Relaxed surfaces of Na2BeF4 (Ama2)

Miller indices refer to the conventional cell with roughly a = 6.8 Å, b = 8.7 Å, c = 5.5 Å. A slab's termination, or an adsorbate's site, needn't be the most stable one. Unless it was free, the lattice is the bulk crystal's, which may come from another functional.

A (010) slab (6 Be, 24 F and 12 Na atoms), relaxed in r2SCAN with the first 18 atoms held:
42
Lattice="5.4768 0 0 0 6.7766 0 0 0 27.8138" pbc="T T F"
F 0.302 3.838 11.716
F 0.302 6.327 11.716
F 3.041 0.45 11.754
F 3.041 2.939 11.754
Na 2.548 5.082 12.275
Be 2.843 1.694 12.636
F 1.493 1.694 13.408
F 3.987 1.694 13.711
Na 5.475 0 13.907
Na 5.475 3.388 13.907
F 3.987 5.082 14.102
F 1.493 5.082 14.406
Be 2.843 5.082 15.177
Na 2.548 1.694 15.539
F 0.302 0.45 16.098
F 0.302 2.939 16.098
F 3.041 3.838 16.06
F 3.041 6.327 16.06
F 0.338 0.39 7.584
F 0.338 2.998 7.584
Na 0.15 5.082 7.921
Be 0.208 1.694 8.361
F 4.319 1.694 9.177
F 1.314 1.694 9.497
Na 2.827 0.091 9.584
Na 2.827 3.297 9.584
F 1.433 5.082 9.836
F 4.374 5.082 9.905
Be 0.174 5.082 10.813
Na 5.346 1.694 11.232
Na 5.346 5.082 16.581
Be 0.174 1.694 17
F 4.374 1.694 17.909
F 1.433 1.694 17.978
Na 2.827 3.479 18.23
Na 2.827 6.686 18.23
F 1.314 5.082 18.316
F 4.319 5.082 18.637
Be 0.208 5.082 19.453
Na 0.15 1.694 19.893
F 0.338 3.778 20.23
F 0.338 6.387 20.23

A (010) slab (6 Be, 24 F and 12 Na atoms), relaxed in r2SCAN with the first 16 atoms held:
42
Lattice="5.4768 0 0 0 6.7766 0 0 0 27.5486" pbc="T T F"
F 1.493 1.694 11.45
F 3.987 1.694 11.754
Na 5.475 0 11.95
Na 5.475 3.388 11.95
F 3.987 5.082 12.145
F 1.493 5.082 12.449
Be 2.843 5.082 13.22
Na 2.548 1.694 13.581
F 0.302 0.45 14.141
F 0.302 2.939 14.141
F 3.041 3.838 14.102
F 3.041 6.327 14.102
Na 5.287 5.082 14.662
Be 0.104 1.694 15.023
F 4.231 1.694 15.794
F 1.248 1.694 16.098
F 1.704 1.694 7.26
Na 2.822 3.448 7.627
Na 2.822 6.717 7.627
F 1.399 5.082 7.937
F 4.291 5.082 7.982
Be 0.115 5.082 8.822
Na 0.671 1.694 9.181
F 0.207 3.828 9.73
F 0.207 6.337 9.73
F 2.924 0.448 9.796
F 2.924 2.941 9.796
Na 2.529 5.082 10.318
Be 2.88 1.694 10.69
Na 2.739 3.397 16.261
F 1.258 5.082 16.339
Na 2.739 6.768 16.261
F 4.219 5.082 16.772
Be 0.138 5.082 17.456
Na 5.223 1.694 18.104
F 0.424 3.839 18.295
F 0.424 6.325 18.295
F 3.128 0.454 18.594
F 3.128 2.934 18.594
Na 2.297 5.082 18.965
Be 2.473 1.694 19.088
F 1.296 1.694 19.904

A (100) slab (8 Be, 32 F and 16 Na atoms), relaxed in r2SCAN with the first 22 atoms held:
56
Lattice="5.4768 0 0 0 8.6882 0 0 0 28.3732" pbc="T T F"
Na 2.548 1.632 12.492
Be 0.104 3.074 12.492
F 4.231 3.845 12.492
F 1.248 4.149 12.492
Na 5.287 5.976 12.492
Be 2.843 7.418 12.492
F 1.493 8.189 12.492
F 3.987 8.493 12.492
F 0.302 2.191 13.737
F 3.041 6.535 13.737
Na 5.475 0 14.187
Na 2.737 4.344 14.187
F 3.041 2.153 14.636
F 0.302 6.497 14.636
F 3.987 0.195 15.881
F 1.493 0.499 15.881
Be 2.843 1.27 15.881
Na 5.287 2.712 15.881
F 1.248 4.54 15.881
F 4.231 4.843 15.881
Be 0.104 5.615 15.881
Na 2.548 7.057 15.881
Na 5.218 0.088 7.602
F 3.807 1.849 7.837
F 0.41 6.738 7.934
F 1.4 1.093 8.68
Be 2.923 1.273 8.979
Na 5.329 2.952 9.133
F 4.236 5.057 9.096
Be 0.114 5.783 9.121
Na 2.563 6.64 9.125
F 1.241 4.698 9.154
F 3.618 8.557 9.209
F 3.131 2.125 10.254
F 0.308 6.632 10.396
Na 5.389 0.066 10.794
Na 2.753 4.296 10.771
F 0.331 2.207 11.238
F 3.041 6.481 11.293
F 3.069 2.137 17.135
F 0.303 6.551 17.08
Na 0.015 0.048 17.602
Na 2.65 4.278 17.579
F 3.047 6.401 17.978
F 0.393 2.219 18.119
Na 2.591 1.392 19.24
F 0.88 4.476 19.164
Na 5.301 6.392 19.249
F 3.98 8.334 19.219
Be 2.853 7.25 19.252
F 1.498 7.975 19.277
Be 0.185 3.071 19.394
F 4.138 3.251 19.694
F 3.149 6.294 20.439
F 1.069 2.495 20.536
Na 2.48 4.256 20.771

A (111) slab (12 Be, 48 F and 24 Na atoms), relaxed in r2SCAN with the first 32 atoms held:
84
Lattice="8.5025 0 0 -2.6751 9.9158 0 0 0 26.2939" pbc="T T F"
Na 5.402 1.458 11.235
Na 4.064 6.416 11.235
Na 2.726 3.217 11.341
Na 1.389 8.175 11.341
F 3.315 0.507 11.542
F 1.977 5.465 11.542
F 0.98 0.471 12.648
F -0.358 5.429 12.648
F 4.542 2.978 12.665
F 3.205 7.936 12.665
Be 2.486 0.214 12.824
Be 1.149 5.172 12.824
F 6.526 0.499 13.015
F 5.188 5.456 13.015
Na -0.4 2.187 13.147
F 1.329 3.647 13.15
Na -1.738 7.144 13.147
F -0.008 8.605 13.15
Be 5.147 4.024 13.618
Be 3.81 8.982 13.618
F 2.964 1.006 14.053
F 6.526 3.514 14.07
F 1.626 5.964 14.053
F 5.189 8.472 14.07
Na 5.097 1.397 14.69
Na 3.759 6.355 14.69
F 4.23 4.087 14.89
F 2.892 9.044 14.89
Na 2.3 2.915 15.059
Na 0.963 7.873 15.059
Na -0.375 4.674 15.166
Na -1.713 9.632 15.166
F 3.739 8.503 7.502
F 5.101 3.787 7.618
Na 4.415 6.3 7.923
Na 5.706 1.69 8.019
Na 5.59 9.524 7.989
F 7.877 1.756 8.383
F 6.253 7.35 8.442
F 1.655 9.654 8.378
F 2.926 4.578 8.541
Be 2.877 8.798 8.75
Be 4.267 3.916 8.878
F -0.41 4.144 9.34
Na 1.185 5.632 9.349
Na 2.709 0.829 9.402
F 2.644 7.455 9.493
F 4.19 2.506 9.573
Be -0.189 2.652 9.591
F -1.557 9.34 9.676
F 3.684 9.726 9.738
Be -1.589 7.775 9.764
F 4.922 4.892 9.903
F 1.27 2.363 9.957
F -0.211 7.197 10.045
F 7.415 2.3 10.866
Na 6.818 4.806 11.021
F 5.984 7.465 10.99
Na 5.349 9.746 11.229
F 0.257 1.92 15.318
F -1.111 7.075 15.378
F 6.469 2.05 16.378
F 1.413 4.389 16.438
F 5.038 6.93 16.368
Be 7.879 1.576 16.609
F 7.918 0.001 16.684
F 3.743 1.838 16.678
Be 6.512 6.676 16.689
F 2.18 6.817 16.694
F -0.071 9.487 16.659
F 6.785 5.181 16.86
Na 5.147 3.718 17.011
Na 3.631 8.52 16.986
Be 2.093 5.413 17.404
Be 3.487 0.571 17.525
F 3.402 4.739 17.834
F 0.066 2.003 17.903
F -1.551 7.548 17.902
F 1.985 9.59 17.974
Na 0.637 7.659 18.235
Na -1.842 9.743 18.327
Na 1.844 3.121 18.459
F 1.226 5.582 18.654
F 2.636 0.981 18.761

A (011) slab (12 Be, 48 F and 24 Na atoms), relaxed in r2SCAN with the first 32 atoms held:
84
Lattice="6.7766 0 0 0 10.2703 0 0 0 28.7192" pbc="T T F"
Na 0 2.215 12.043
Na 3.388 2.215 12.043
Na 0 7.351 12.043
Na 3.388 7.351 12.043
F 1.694 0.996 13.041
F 1.694 6.131 13.041
Na 5.082 4.611 13.33
Na 5.082 9.746 13.33
F 0.45 3.907 13.469
F 2.939 3.907 13.469
F 0.45 9.042 13.469
F 2.939 9.042 13.469
F 5.082 1.841 13.573
F 5.082 6.976 13.573
Be 1.694 4.759 13.772
Be 1.694 9.894 13.772
Be 5.082 1.773 15.127
Na 1.694 2.236 15.07
Be 5.082 6.909 15.127
Na 1.694 7.371 15.07
F 1.694 5.058 15.313
F 1.694 10.194 15.313
F 5.082 0.254 15.521
F 5.082 5.389 15.521
F 3.838 2.414 15.765
F 6.327 2.414 15.765
F 3.838 7.549 15.765
F 6.327 7.549 15.765
Na 0 4.43 16.676
Na 3.388 4.43 16.676
Na 0 9.565 16.676
Na 3.388 9.565 16.676
Na 0.388 4.865 7.928
Na 3 10 7.928
F 0.487 2.592 8.248
F 2.901 7.727 8.248
F 2.985 1.87 8.367
F 0.403 7.005 8.367
Na 5.206 2.044 8.904
F 2.207 4.243 8.896
F 5.198 4.829 8.875
Na 4.958 7.179 8.904
F 1.181 9.378 8.896
F 4.967 9.964 8.875
Be 1.86 2.741 8.976
Be 1.528 7.876 8.976
Be 5.169 4.699 10.408
Be 4.996 9.834 10.408
F 1.684 2.402 10.512
F 1.705 7.537 10.512
F 5.073 3.202 10.851
Na 1.85 5.098 10.878
F 5.092 8.337 10.851
Na 1.539 10.233 10.878
F 3.706 0.175 10.996
F 6.458 5.31 10.996
F 6.163 0.337 11.051
F 4.002 5.473 11.051
F 1.671 3.189 17.527
F 1.717 8.324 17.527
F 0.631 0.892 18.045
F 3.089 1.104 17.988
F 2.757 6.027 18.045
F 0.3 6.239 17.988
Na 5.27 1.547 18.06
Na 4.895 6.682 18.06
F 5.084 4.212 18.23
F 5.081 9.348 18.23
Be 1.799 1.862 18.351
Be 1.589 6.997 18.351
Na 1.8 4.521 19.71
Na 1.588 9.657 19.71
F 1.834 2.201 19.849
Be 5.251 3.981 19.81
F 1.554 7.336 19.849
Be 4.914 9.116 19.81
F 5.59 2.485 19.976
F 4.575 7.62 19.976
F 6.383 4.872 20.373
F 3.782 10.008 20.373
F 3.88 4.186 20.499
F 6.285 9.322 20.499
Na 3.726 1.878 20.879
Na 6.439 7.014 20.879
